Relaxed surfaces of AcLaN2 (Pmn21)

Miller indices refer to the conventional cell with roughly a = 3.9 Å, b = 10.6 Å, c = 3.9 Å. A slab's termination, or an adsorbate's site, needn't be the most stable one. Unless it was free, the lattice is the bulk crystal's, which may come from another functional.

A (010) slab (4 Ac, 4 La and 8 N atoms), relaxed in r2SCAN+rVV10:
16
Lattice="3.8915 0 0 0 3.8911 0 0 0 34.1007" pbc="T T F"
Ac 1.946 1.885 7.916
N 0 3.625 8.127
N 1.946 1.705 10.421
La 0 0.003 10.502
La 1.946 1.952 13.045
N 0 3.479 13.073
N 1.946 1.691 15.614
Ac 0 3.869 15.671
Ac 1.946 1.923 18.43
N 0 3.636 18.487
N 1.946 1.534 21.028
La 0 0.006 21.055
La 1.946 1.948 23.599
N 0 3.651 23.68
N 1.946 1.679 25.973
Ac 0 3.831 26.185

A (010) slab (6 Ac, 6 La and 12 N atoms), relaxed in r2SCAN+rVV10 with the first 8 atoms held:
24
Lattice="3.8915 0 0 0 3.8911 0 0 0 44.6249" pbc="T T F"
Ac 1.946 1.932 18.424
N 0 3.634 18.455
La 0 0.023 21.051
N 1.946 1.571 21.059
La 1.946 1.968 23.574
N 0 3.517 23.566
N 1.946 1.688 26.17
Ac 0 3.877 26.201
Ac 1.946 1.891 7.917
N 0 3.631 8.128
N 1.946 1.713 10.423
La 0 0.01 10.502
La 1.946 1.961 13.044
N 0 3.485 13.068
N 1.946 1.705 15.622
Ac 0 3.881 15.67
Ac 1.946 1.935 28.955
N 0 3.651 29.002
La 0 0.015 31.58
N 1.946 1.539 31.557
La 1.946 1.955 34.122
N 0 3.659 34.201
N 1.946 1.685 36.497
Ac 0 3.837 36.708
